Relaxed structures from a DFT study of Ga on Si's site at the Si core of the basal 30° Shockley partial in SiC (P63mc)

They can include metastable forms and reference structures, such as a clean host or a free molecule. Learned potentials proposed many of the starting structures, and made any amorphous part.

The defect in the dipole's cell (C448GaSi447, charge -1), relaxed in r2SCAN:
896
Lattice="19.1785 -20.1684 -0.681 18.2296 20.1684 0.7312 0 0 12.3107" pbc="T T T"
Si 11.869 0.265 0.046
Si 20.815 -2.2 0.132
C 15.394 -0.33 0.087
C 17.271 -17.957 0.194
Si 20.834 -17.333 0.196
C 20.888 -15.442 0.249
C 20.895 -5.353 0.239
Si 19.105 -4.728 0.227
C 19.048 -2.833 0.157
C 24.412 -2.797 0.189
Si 15.491 -2.219 0.193
Si 26.201 -2.144 0.173
C 15.553 -15.433 0.288
Si 19.113 -14.809 0.261
C 19.141 -12.913 0.291
C 24.502 -12.927 0.313
Si 15.585 -12.288 0.326
Si 20.925 -12.29 0.291
C 15.593 -10.402 0.325
C 20.932 -10.398 0.301
Si 17.369 -9.772 0.302
Si 22.714 -9.762 0.321
C 17.361 -7.879 0.283
C 22.705 -7.862 0.314
Si 15.583 -7.261 0.298
Si 20.919 -7.243 0.281
C 15.561 -5.375 0.271
Si 13.782 -4.756 0.311
Si 24.473 -4.692 0.274
C 13.741 -2.863 0.276
Si 10.25 -2.318 0.337
C 13.807 -12.9 0.367
C 10.257 -10.389 0.429
C 26.288 -10.405 0.381
Si 12.037 -9.774 0.377
Si 28.071 -9.764 0.447
C 12.033 -7.892 0.357
Si 10.253 -7.286 0.418
Si 26.284 -7.209 0.388
C 10.249 -5.413 0.422
C 26.275 -5.306 0.354
C 28.066 -7.856 0.473
Si 8.479 -4.785 0.496
C 8.487 -2.907 0.536
C 31.68 -5.359 0.596
Si 29.903 -4.681 0.55
Si 8.667 0.248 0.592
C 3.221 -2.845 0.666
C 30.005 -2.829 0.693
Si 4.998 -2.222 0.651
Si 31.756 -2.199 0.708
C 5.074 -0.328 0.749
C 31.885 -0.294 0.847
Si 3.325 0.312 0.778
Si 35.419 0.319 0.84
Si 30.145 0.362 0.912
C 3.426 2.202 0.874
Si 7.05 2.787 0.938
C 8.848 2.114 0.989
C 30.21 2.264 1.04
Si 33.738 2.844 0.964
C 7.09 4.684 0.995
Si 5.303 5.338 0.964
Si 7.112 7.862 1.039
Si 28.481 2.976 1.15
Si 10.698 5.297 1.121
Si 32.018 5.377 1.073
C 10.69 7.21 1.122
C 28.491 4.835 1.169
Si 26.71 5.422 1.243
C 26.708 7.301 1.234
Si 12.472 7.854 1.205
Si 28.488 7.905 1.175
C 12.465 9.752 1.215
Si 24.926 10.399 1.229
C 24.929 12.281 1.224
Si 12.473 12.925 1.246
C 24.996 2.255 1.319
C 12.497 4.683 1.258
C 23.181 4.754 1.323
Si 16.077 5.349 1.328
Si 21.404 5.372 1.343
C 16.053 7.245 1.283
C 21.383 7.265 1.31
Si 17.828 7.876 1.304
Si 23.153 7.897 1.285
C 17.819 9.764 1.293
C 23.149 9.777 1.267
Si 14.249 10.39 1.261
Si 19.597 10.399 1.293
C 14.256 12.287 1.282
C 19.605 12.292 1.3
Si 17.828 12.915 1.308
Si 23.159 12.908 1.27
C 17.855 14.804 1.34
C 23.175 14.791 1.301
Si 16.081 15.439 1.339
Si 21.41 15.431 1.337
Si 25.079 0.35 1.434
C 14.34 2.189 1.422
C 19.705 2.216 1.428
Si 12.524 2.786 1.353
Si 17.918 2.836 1.427
Si 23.224 2.864 1.373
C 17.865 4.725 1.358
C 16.136 17.334 1.402
Si 17.922 17.963 1.418
C 23.341 -0.295 1.526
Si 19.807 0.32 1.534
C 18.004 19.859 1.497
C 18.058 -0.321 1.574
Si 14.452 0.298 1.6
C 19.932 -17.959 1.721
Si 18.166 -17.33 1.741
C 16.392 -2.846 1.731
C 21.721 -2.822 1.695
Si 18.149 -2.21 1.685
Si 23.495 -2.181 1.687
C 12.662 -0.352 1.694
C 18.216 -15.439 1.795
Si 16.446 -14.806 1.826
Si 21.792 -14.815 1.797
C 21.819 -12.917 1.828
Si 18.252 -12.29 1.835
Si 23.606 -12.293 1.849
C 18.26 -10.401 1.839
Si 20.039 -9.768 1.837
C 14.694 -7.88 1.846
C 20.03 -7.872 1.822
Si 18.248 -7.252 1.815
C 18.224 -5.365 1.779
C 23.578 -5.335 1.815
Si 16.441 -4.739 1.792
Si 21.781 -4.717 1.773
C 27.21 -2.723 1.804
Si 12.828 -2.234 1.807
C 16.472 -12.912 1.856
Si 12.925 -12.274 1.916
C 12.928 -10.396 1.908
C 23.609 -10.398 1.866
Si 14.703 -9.771 1.867
Si 25.394 -9.759 1.911
C 25.386 -7.851 1.916
Si 12.913 -7.266 1.883
Si 23.598 -7.229 1.857
C 12.894 -5.379 1.867
Si 11.114 -4.758 1.944
Si 27.193 -4.652 1.893
Si 9.364 -9.775 1.976
C 9.362 -7.898 1.963
Si 7.589 -7.277 2.023
Si 28.964 -7.221 2.031
C 7.598 -5.401 2.046
C 28.973 -5.325 2.05
C 11.067 -2.832 1.951
Si 5.838 -4.75 2.106
Si 7.665 -2.259 2.117
Si 29.072 -2.163 2.143
Si 32.583 -4.718 2.158
C 5.877 -2.856 2.164
C 32.656 -2.824 2.241
Si 2.348 -2.209 2.216
C 7.827 -0.368 2.195
Si 34.439 -2.201 2.274
C 2.421 -0.314 2.294
Si 0.667 0.318 2.317
Si 6.025 0.287 2.277
Si 27.637 0.552 2.349
C 34.526 -0.304 2.371
Si 32.762 0.328 2.405
C 6.126 2.174 2.444
Si 4.343 2.82 2.43
C 29.277 -0.286 2.459
C 32.848 2.222 2.502
C 4.395 4.712 2.487
Si 9.781 2.727 2.619
Si 31.095 2.869 2.574
C 9.791 4.645 2.624
C 31.129 4.759 2.621
Si 8.001 5.31 2.558
C 8.008 7.22 2.583
C 27.62 2.374 2.713
Si 29.371 5.421 2.699
C 29.377 7.3 2.707
Si 9.793 7.851 2.651
C 9.787 9.754 2.677
Si 11.569 10.394 2.744
Si 25.853 2.917 2.828
C 25.827 4.793 2.801
Si 13.395 5.329 2.799
Si 24.055 5.396 2.846
C 13.375 7.23 2.759
C 24.043 7.283 2.822
Si 15.154 7.866 2.81
Si 20.494 7.884 2.847
Si 25.818 7.903 2.779
C 15.145 9.757 2.807
C 20.486 9.77 2.83
C 25.815 9.778 2.76
Si 16.925 10.394 2.829
Si 22.262 10.402 2.81
C 11.569 12.298 2.771
C 16.933 12.29 2.843
C 22.268 12.29 2.812
Si 15.152 12.916 2.83
Si 20.495 12.915 2.84
C 11.607 2.135 2.896
C 22.355 2.231 2.932
Si 15.239 2.824 2.95
C 15.191 4.713 2.867
C 20.526 4.736 2.894
Si 18.746 5.36 2.89
C 18.721 7.255 2.85
C 15.182 14.806 2.863
C 20.518 14.801 2.871
Si 18.749 15.436 2.888
C 18.798 17.33 2.947
C 26.053 -0.247 2.989
Si 22.447 0.335 3.045
C 17.037 2.206 2.975
Si 20.577 2.847 2.953
C 15.403 -0.334 3.131
C 20.697 -0.311 3.092
Si 17.15 0.31 3.088
C 19.046 -2.834 3.239
Si 20.812 -2.199 3.212
C 17.272 -17.956 3.272
Si 20.836 -17.334 3.272
C 20.889 -15.443 3.327
Si 19.113 -14.81 3.338
C 15.562 -5.376 3.345
C 20.893 -5.354 3.318
Si 19.104 -4.729 3.306
Si 24.48 -4.689 3.35
C 13.741 -2.867 3.332
C 24.445 -2.787 3.257
Si 15.491 -2.223 3.257
Si 26.242 -2.12 3.268
Si 11.792 0.255 3.295
C 15.555 -15.432 3.366
C 13.808 -12.9 3.445
C 19.141 -12.914 3.369
C 24.499 -12.925 3.39
Si 15.586 -12.288 3.403
Si 20.925 -12.29 3.368
C 15.593 -10.402 3.4
C 20.932 -10.399 3.378
Si 17.369 -9.772 3.378
Si 22.714 -9.763 3.399
C 12.033 -7.892 3.434
C 17.361 -7.879 3.359
C 22.704 -7.864 3.391
Si 15.583 -7.261 3.375
Si 20.918 -7.244 3.359
C 26.281 -5.301 3.428
Si 13.783 -4.758 3.384
C 10.256 -10.388 3.507
C 26.287 -10.406 3.459
Si 12.037 -9.774 3.453
Si 28.071 -9.767 3.526
Si 10.253 -7.287 3.486
Si 26.285 -7.21 3.464
C 10.248 -5.416 3.492
C 28.065 -7.859 3.551
Si 8.476 -4.791 3.585
Si 29.891 -4.694 3.622
C 8.474 -2.917 3.646
Si 10.229 -2.317 3.598
C 31.673 -5.349 3.673
C 3.223 -2.844 3.738
C 29.937 -2.799 3.708
Si 5 -2.222 3.72
Si 31.751 -2.188 3.778
C 5.084 -0.327 3.792
Si 3.329 0.311 3.835
Si 8.594 0.262 3.841
C 31.862 -0.291 3.938
Si 35.423 0.321 3.919
C 3.428 2.201 3.948
Si 30.101 0.352 4.008
Si 7.036 2.803 4.023
Si 33.74 2.845 4.043
Si 5.299 5.343 4.042
C 8.812 2.138 4.085
C 30.207 2.245 4.116
C 7.082 4.694 4.074
Si 7.111 7.861 4.116
C 10.218 -0.507 4.16
Si 28.475 2.927 4.235
C 28.487 4.806 4.25
Si 10.7 5.297 4.196
Si 32.02 5.377 4.152
C 10.691 7.21 4.198
C 12.503 4.687 4.329
Si 26.713 5.414 4.321
C 26.71 7.296 4.311
Si 12.473 7.853 4.282
Si 28.488 7.907 4.253
C 12.465 9.752 4.292
C 23.15 9.777 4.344
Si 14.248 10.391 4.338
Si 24.927 10.4 4.306
C 24.93 12.282 4.301
Si 12.47 12.927 4.323
Si 23.159 12.909 4.346
C 24.997 2.261 4.392
Si 12.537 2.796 4.425
Si 23.225 2.864 4.448
C 17.864 4.724 4.437
C 23.182 4.754 4.4
Si 16.076 5.348 4.406
Si 21.405 5.372 4.42
C 16.052 7.244 4.361
C 21.384 7.265 4.387
Si 17.828 7.876 4.382
Si 23.154 7.896 4.362
C 17.818 9.764 4.37
Si 19.596 10.398 4.371
C 14.253 12.29 4.359
C 19.605 12.292 4.378
Si 17.828 12.915 4.386
C 17.856 14.804 4.418
C 23.175 14.792 4.374
Si 16.083 15.439 4.417
Si 21.411 15.431 4.413
Si 25.115 0.366 4.497
C 14.357 2.191 4.494
C 19.702 2.215 4.507
Si 17.915 2.835 4.505
C 16.144 17.333 4.483
Si 17.926 17.963 4.498
C 23.361 -0.289 4.586
Si 19.797 0.319 4.613
C 18.006 19.859 4.577
C 18.039 -0.32 4.654
Si 14.537 0.297 4.662
C 19.935 -17.96 4.799
Si 18.168 -17.33 4.819
Si 21.784 -4.716 4.848
C 16.38 -2.843 4.81
C 21.731 -2.82 4.767
Si 18.14 -2.209 4.763
Si 23.507 -2.175 4.758
C 12.847 -0.367 4.75
C 18.217 -15.439 4.873
Si 16.447 -14.806 4.904
Si 21.789 -14.812 4.876
C 16.472 -12.911 4.934
C 21.817 -12.914 4.906
Si 18.252 -12.29 4.913
Si 23.606 -12.294 4.927
C 18.259 -10.401 4.917
C 23.609 -10.398 4.944
Si 14.707 -9.777 4.945
Si 20.038 -9.768 4.914
C 14.705 -7.893 4.924
C 20.028 -7.873 4.9
Si 18.246 -7.253 4.893
Si 23.598 -7.23 4.932
C 12.927 -5.418 4.944
C 18.22 -5.364 4.856
C 23.58 -5.336 4.888
Si 16.436 -4.738 4.87
C 27.195 -2.731 4.891
Si 12.873 -2.261 4.881
Si 12.925 -12.273 4.993
C 12.928 -10.394 4.985
Si 25.394 -9.76 4.988
C 9.365 -7.89 5.041
C 25.386 -7.85 4.992
Si 12.93 -7.286 4.961
Si 11.154 -4.838 5.018
Si 27.188 -4.657 4.975
C 11.167 -3.009 5.02
Si 9.366 -9.771 5.054
Si 7.588 -7.278 5.102
Si 28.963 -7.224 5.108
C 7.59 -5.405 5.126
C 28.972 -5.324 5.125
Si 5.829 -4.756 5.184
Si 32.582 -4.721 5.236
C 5.844 -2.87 5.243
Si 7.602 -2.251 5.199
Si 29.025 -2.147 5.224
C 32.643 -2.827 5.307
Si 2.357 -2.209 5.295
Si 34.436 -2.202 5.346
C 7.615 -0.358 5.296
C 2.44 -0.313 5.371
C 34.53 -0.306 5.444
Si 0.676 0.317 5.395
Si 5.929 0.303 5.369
C 29.162 -0.259 5.522
Si 32.772 0.328 5.476
C 6.101 2.188 5.525
Si 4.333 2.831 5.51
C 32.85 2.221 5.578
Si 31.096 2.862 5.646
C 4.388 4.72 5.565
Si 8.002 5.31 5.635
Si 9.8 2.74 5.687
C 9.797 4.652 5.701
C 31.129 4.754 5.695
C 8.008 7.22 5.661
Si 9.793 7.849 5.729
C 27.591 2.373 5.785
Si 29.373 5.42 5.768
C 13.374 7.228 5.838
C 29.378 7.298 5.781
C 9.787 9.752 5.754
C 25.816 9.78 5.837
Si 11.569 10.394 5.821
C 11.569 12.299 5.848
C 10.244 -0.516 5.899
Si 25.838 2.926 5.903
C 15.189 4.712 5.948
C 25.822 4.798 5.88
Si 13.393 5.326 5.88
Si 24.052 5.399 5.924
C 18.721 7.254 5.928
C 24.042 7.285 5.9
Si 15.153 7.865 5.888
Si 20.494 7.884 5.924
Si 25.818 7.903 5.856
C 15.144 9.758 5.884
C 20.487 9.77 5.908
Si 16.925 10.394 5.906
Si 22.263 10.402 5.888
C 16.933 12.29 5.92
C 22.27 12.292 5.889
Si 15.152 12.916 5.908
Si 20.496 12.915 5.917
C 15.181 14.807 5.94
C 20.521 14.802 5.948
C 25.946 -0.286 6.047
C 11.638 2.153 5.955
C 22.359 2.23 6.008
Si 15.236 2.823 6.03
Si 20.579 2.846 6.03
C 20.528 4.735 5.971
Si 18.747 5.36 5.967
Si 18.752 15.436 5.966
C 18.805 17.331 6.025
Si 22.457 0.334 6.113
Si 27.59 0.551 6.148
C 17.034 2.206 6.057
C 15.394 -0.33 6.242
C 20.704 -0.311 6.164
Si 11.869 0.265 6.202
Si 17.145 0.311 6.186
C 17.272 -17.956 6.349
C 19.047 -2.834 6.311
C 24.427 -2.801 6.335
Si 15.49 -2.219 6.348
Si 20.814 -2.2 6.284
Si 20.835 -17.333 6.352
C 15.554 -15.433 6.443
C 20.888 -15.442 6.405
Si 19.113 -14.809 6.417
C 19.141 -12.913 6.447
Si 20.925 -12.29 6.446
C 17.361 -7.879 6.438
Si 20.918 -7.244 6.436
C 15.561 -5.375 6.426
C 20.893 -5.355 6.393
Si 19.104 -4.729 6.382
Si 24.472 -4.697 6.428
C 13.741 -2.863 6.431
Si 26.211 -2.142 6.351
C 13.807 -12.9 6.521
C 24.501 -12.928 6.468
Si 15.585 -12.288 6.481
C 15.593 -10.402 6.481
C 20.931 -10.399 6.456
C 26.287 -10.407 6.536
Si 12.037 -9.774 6.532
Si 17.369 -9.772 6.457
Si 22.714 -9.763 6.476
C 12.033 -7.892 6.512
C 22.704 -7.863 6.468
Si 15.582 -7.261 6.454
Si 26.284 -7.212 6.542
C 26.277 -5.303 6.506
Si 13.782 -4.756 6.467
Si 10.25 -2.318 6.492
C 10.257 -10.39 6.584
Si 28.07 -9.769 6.603
C 28.064 -7.861 6.627
Si 10.253 -7.286 6.573
C 10.249 -5.413 6.577
Si 8.479 -4.785 6.652
Si 29.891 -4.697 6.696
C 8.487 -2.907 6.691
C 29.938 -2.801 6.746
Si 8.667 0.248 6.747
C 31.674 -5.351 6.751
C 3.222 -2.845 6.822
Si 4.999 -2.222 6.806
Si 31.753 -2.196 6.849
C 5.074 -0.328 6.904
Si 3.325 0.312 6.933
C 31.88 -0.298 6.997
Si 35.42 0.32 6.996
C 3.426 2.202 7.029
Si 30.14 0.34 7.078
C 8.848 2.114 7.144
Si 7.05 2.787 7.093
Si 33.739 2.844 7.121
Si 5.303 5.338 7.119
C 30.204 2.244 7.186
C 7.09 4.684 7.15
Si 32.019 5.377 7.227
Si 7.112 7.86 7.194
Si 28.48 2.967 7.305
C 28.491 4.827 7.323
Si 10.698 5.297 7.277
C 10.69 7.21 7.278
Si 28.488 7.904 7.33
C 12.497 4.683 7.413
Si 26.711 5.418 7.399
C 16.053 7.245 7.438
C 26.709 7.298 7.389
Si 12.472 7.854 7.36
Si 23.154 7.896 7.441
C 12.465 9.752 7.37
C 17.818 9.764 7.447
C 23.149 9.776 7.422
Si 14.248 10.391 7.416
Si 19.597 10.399 7.448
Si 24.926 10.399 7.384
C 14.254 12.29 7.437
C 24.929 12.28 7.379
Si 12.471 12.925 7.403
Si 23.159 12.908 7.426
C 24.997 2.252 7.473
Si 12.524 2.786 7.509
Si 23.224 2.862 7.528
C 17.865 4.725 7.514
C 23.182 4.753 7.479
Si 16.077 5.349 7.483
Si 21.405 5.371 7.499
C 21.384 7.264 7.465
Si 17.828 7.876 7.459
C 19.605 12.292 7.455
Si 17.828 12.915 7.464
C 17.856 14.804 7.495
C 23.175 14.791 7.457
Si 16.082 15.439 7.494
Si 21.411 15.431 7.493
Si 25.074 0.348 7.594
C 14.34 2.189 7.577
C 19.705 2.215 7.583
Si 17.918 2.836 7.582
C 16.142 17.334 7.555
Si 17.925 17.963 7.573
C 18.058 -0.322 7.729
C 23.338 -0.298 7.678
Si 19.807 0.319 7.689
C 18.005 19.859 7.652
C 21.719 -2.824 7.843
Si 18.149 -2.21 7.839
Si 23.491 -2.185 7.837
C 12.662 -0.352 7.849
Si 14.452 0.298 7.755
C 19.932 -17.959 7.877
Si 18.166 -17.33 7.897
C 18.224 -5.365 7.934
Si 16.441 -4.739 7.947
Si 21.78 -4.719 7.925
C 16.391 -2.846 7.886
C 18.216 -15.439 7.95
Si 16.446 -14.806 7.982
Si 21.792 -14.816 7.953
C 16.472 -12.912 8.011
C 21.819 -12.917 7.983
Si 18.252 -12.29 7.99
Si 23.606 -12.294 8.005
C 18.26 -10.402 7.995
C 23.608 -10.399 8.021
Si 14.703 -9.771 8.023
Si 20.039 -9.768 7.992
C 14.694 -7.88 8.002
C 20.03 -7.872 7.977
Si 12.913 -7.266 8.039
Si 18.248 -7.253 7.97
Si 23.597 -7.232 8.011
C 12.894 -5.379 8.022
C 23.576 -5.339 7.967
C 27.201 -2.726 7.964
Si 12.828 -2.234 7.963
Si 12.924 -12.275 8.071
C 12.928 -10.396 8.063
Si 9.364 -9.775 8.131
Si 25.393 -9.761 8.065
C 9.362 -7.898 8.118
C 25.384 -7.855 8.068
Si 11.114 -4.758 8.099
Si 27.19 -4.658 8.054
C 11.067 -2.832 8.106
Si 7.589 -7.277 8.178
Si 28.963 -7.225 8.184
C 7.598 -5.401 8.201
C 28.972 -5.331 8.196
Si 5.838 -4.75 8.261
Si 32.583 -4.721 8.317
C 5.877 -2.856 8.319
Si 7.665 -2.259 8.273
Si 29.065 -2.172 8.302
C 32.652 -2.826 8.378
Si 2.348 -2.209 8.372
Si 34.436 -2.203 8.421
C 7.827 -0.368 8.351
C 2.421 -0.314 8.45
Si 6.025 0.287 8.433
C 34.523 -0.306 8.523
Si 0.666 0.318 8.473
Si 27.635 0.54 8.512
C 29.274 -0.295 8.622
Si 32.758 0.325 8.566
C 6.126 2.174 8.6
Si 4.343 2.82 8.585
C 4.395 4.712 8.643
C 32.847 2.22 8.654
Si 31.094 2.866 8.725
Si 8.001 5.309 8.714
C 8.008 7.22 8.738
Si 9.781 2.727 8.775
C 9.791 4.645 8.78
C 31.128 4.758 8.77
Si 9.792 7.85 8.806
C 9.787 9.753 8.832
C 27.619 2.365 8.868
Si 29.371 5.419 8.853
C 13.375 7.23 8.915
C 29.377 7.298 8.861
Si 25.818 7.903 8.934
C 25.815 9.778 8.915
Si 11.569 10.393 8.899
C 11.57 12.297 8.925
Si 25.853 2.914 8.984
C 15.191 4.713 9.022
C 20.527 4.736 9.049
C 25.827 4.791 8.956
Si 13.395 5.329 8.954
Si 18.746 5.36 9.045
Si 24.055 5.395 9.002
C 18.721 7.254 9.005
C 24.043 7.282 8.977
Si 15.154 7.866 8.965
Si 20.494 7.884 9.002
C 15.145 9.757 8.961
C 20.486 9.77 8.985
Si 16.925 10.394 8.984
Si 22.262 10.402 8.965
C 16.934 12.29 8.997
C 22.268 12.29 8.967
Si 15.153 12.915 8.986
Si 20.495 12.914 8.995
C 15.183 14.805 9.017
C 20.518 14.801 9.026
Si 18.75 15.436 9.044
C 26.046 -0.254 9.143
C 11.607 2.135 9.051
C 17.037 2.205 9.131
C 22.355 2.23 9.086
Si 15.24 2.824 9.105
Si 20.578 2.846 9.108
C 18.798 17.329 9.102
C 20.697 -0.312 9.247
Si 17.15 0.31 9.243
Si 22.447 0.333 9.201
C 15.403 -0.334 9.286
C 17.271 -17.957 9.427
Si 20.835 -17.334 9.428
C 19.046 -2.834 9.393
C 24.421 -2.792 9.399
Si 15.491 -2.223 9.413
Si 20.812 -2.2 9.365
Si 26.215 -2.138 9.432
C 15.554 -15.433 9.52
C 20.888 -15.443 9.482
Si 19.113 -14.81 9.494
C 19.141 -12.914 9.524
C 24.499 -12.925 9.546
Si 20.925 -12.29 9.524
C 20.932 -10.399 9.534
Si 17.369 -9.772 9.534
C 17.362 -7.879 9.515
C 22.704 -7.864 9.547
Si 15.583 -7.261 9.531
Si 20.918 -7.244 9.515
C 15.562 -5.376 9.501
C 20.893 -5.354 9.473
Si 13.783 -4.758 9.539
Si 19.104 -4.729 9.461
Si 24.476 -4.692 9.501
C 13.742 -2.867 9.488
Si 11.792 0.255 9.45
C 13.807 -12.9 9.599
Si 15.585 -12.288 9.558
C 15.593 -10.402 9.555
C 26.287 -10.405 9.614
Si 12.037 -9.774 9.608
Si 22.714 -9.763 9.554
C 12.033 -7.892 9.589
Si 10.253 -7.287 9.641
Si 26.283 -7.214 9.616
C 10.248 -5.416 9.647
C 26.274 -5.316 9.575
C 10.256 -10.388 9.662
Si 28.071 -9.766 9.682
C 28.066 -7.858 9.706
Si 8.476 -4.791 9.74
C 31.681 -5.364 9.829
Si 29.901 -4.699 9.767
C 8.475 -2.917 9.802
C 29.985 -2.848 9.762
Si 10.229 -2.317 9.753
C 3.222 -2.844 9.894
Si 5 -2.222 9.875
Si 31.737 -2.2 9.921
C 5.083 -0.327 9.948
Si 3.329 0.311 9.99
Si 8.594 0.262 9.996
C 31.858 -0.296 10.093
Si 35.421 0.319 10.074
C 3.428 2.201 10.104
Si 30.097 0.359 10.182
C 8.812 2.138 10.24
Si 7.036 2.803 10.178
Si 33.737 2.844 10.198
C 7.082 4.694 10.23
Si 5.299 5.343 10.198
C 10.218 -0.507 10.315
C 30.212 2.257 10.262
Si 32.019 5.376 10.304
Si 7.111 7.861 10.272
Si 28.476 2.927 10.392
C 28.486 4.807 10.403
Si 10.7 5.297 10.351
C 10.691 7.21 10.354
Si 12.473 7.853 10.438
Si 28.487 7.907 10.408
C 12.465 9.751 10.448
C 24.997 2.263 10.548
C 12.503 4.687 10.484
Si 26.712 5.415 10.477
C 16.052 7.244 10.516
C 21.383 7.265 10.543
C 26.709 7.297 10.466
Si 17.828 7.875 10.537
Si 23.153 7.897 10.518
C 17.818 9.764 10.525
C 23.149 9.777 10.499
Si 14.249 10.389 10.494
Si 19.596 10.398 10.526
Si 24.926 10.4 10.461
C 14.257 12.285 10.514
C 19.605 12.291 10.533
C 24.929 12.282 10.456
Si 12.475 12.921 10.481
Si 17.828 12.915 10.542
Si 23.159 12.909 10.501
C 23.175 14.792 10.529
C 14.357 2.191 10.649
Si 12.537 2.796 10.58
Si 23.226 2.864 10.603
C 17.864 4.724 10.592
C 23.181 4.754 10.556
Si 16.076 5.348 10.561
Si 21.405 5.372 10.575
C 17.855 14.804 10.573
Si 16.081 15.438 10.572
Si 21.41 15.431 10.568
C 16.138 17.333 10.634
C 23.361 -0.289 10.741
Si 25.117 0.366 10.654
C 19.703 2.215 10.662
Si 17.916 2.834 10.661
Si 17.922 17.963 10.652
C 18.005 19.859 10.731
C 18.04 -0.32 10.81
Si 14.537 0.297 10.817
Si 19.798 0.319 10.769
C 21.726 -2.82 10.922
Si 18.142 -2.209 10.918
Si 23.502 -2.177 10.912
C 12.847 -0.367 10.906
C 19.934 -17.96 10.954
Si 18.166 -17.331 10.974
C 18.216 -15.44 11.028
Si 21.789 -14.811 11.031
Si 18.246 -7.252 11.048
C 18.221 -5.364 11.012
C 23.58 -5.335 11.044
Si 16.436 -4.737 11.025
Si 21.784 -4.716 11.004
C 16.381 -2.842 10.965
C 27.081 -2.77 11.011
Si 12.873 -2.261 11.036
Si 16.445 -14.806 11.059
C 16.471 -12.911 11.089
C 21.817 -12.914 11.061
Si 12.925 -12.274 11.148
Si 18.251 -12.29 11.068
Si 23.606 -12.293 11.083
C 12.929 -10.395 11.14
C 18.259 -10.401 11.072
C 23.609 -10.398 11.1
Si 14.707 -9.777 11.1
Si 20.039 -9.768 11.07
Si 25.394 -9.759 11.144
C 14.705 -7.893 11.079
C 20.029 -7.872 11.055
C 25.386 -7.85 11.148
Si 12.93 -7.286 11.116
Si 23.599 -7.229 11.088
C 12.927 -5.418 11.099
Si 27.171 -4.65 11.122
Si 9.366 -9.771 11.21
C 9.365 -7.89 11.196
Si 11.154 -4.838 11.173
C 11.167 -3.009 11.176
Si 7.588 -7.278 11.257
Si 28.964 -7.21 11.264
C 7.59 -5.405 11.281
C 28.972 -5.311 11.28
Si 5.829 -4.756 11.339
Si 32.581 -4.724 11.392
C 5.844 -2.87 11.399
Si 7.602 -2.251 11.355
Si 2.355 -2.209 11.45
Ga 29.007 -2.142 11.377
C 32.638 -2.83 11.46
Si 34.428 -2.204 11.499
C 7.615 -0.358 11.451
C 2.439 -0.314 11.526
Si 5.929 0.303 11.524
C 34.529 -0.307 11.598
Si 0.674 0.317 11.55
Si 32.769 0.324 11.631
C 29.178 -0.155 11.701
C 6.101 2.188 11.68
C 32.849 2.221 11.732
Si 4.333 2.831 11.665
C 4.388 4.72 11.721
Si 9.8 2.74 11.842
Si 31.096 2.867 11.8
C 31.129 4.759 11.85
Si 8.002 5.311 11.791
C 8.008 7.221 11.816
C 27.583 2.394 11.945
C 9.797 4.652 11.857
Si 29.372 5.422 11.922
C 29.378 7.3 11.935
Si 9.793 7.85 11.884
C 9.787 9.753 11.91
C 25.818 4.806 12.035
Si 13.393 5.326 12.035
C 13.374 7.227 11.994
Si 15.154 7.865 12.043
Si 25.817 7.904 12.011
C 15.145 9.756 12.039
C 25.816 9.78 11.992
Si 11.568 10.395 11.977
Si 22.262 10.403 12.043
C 11.569 12.299 12.004
C 22.269 12.292 12.045
C 10.244 -0.516 12.055
C 11.638 2.154 12.111
Si 25.835 2.934 12.059
C 15.189 4.712 12.103
C 20.528 4.736 12.126
Si 18.747 5.36 12.123
Si 24.05 5.402 12.079
C 18.721 7.254 12.083
C 24.04 7.287 12.055
Si 20.494 7.884 12.079
C 20.486 9.77 12.063
Si 16.925 10.394 12.062
C 16.934 12.289 12.076
Si 15.153 12.915 12.063
Si 20.496 12.915 12.072
C 15.183 14.805 12.095
C 20.52 14.802 12.104
Si 18.75 15.436 12.121
C 25.952 -0.279 12.2
C 17.035 2.206 12.213
C 22.359 2.23 12.163
Si 15.236 2.823 12.186
Si 20.58 2.846 12.185
C 18.801 17.331 12.18
C 20.706 -0.311 12.32
Si 17.145 0.311 12.341
Si 22.459 0.334 12.268
Si 27.598 0.57 12.302
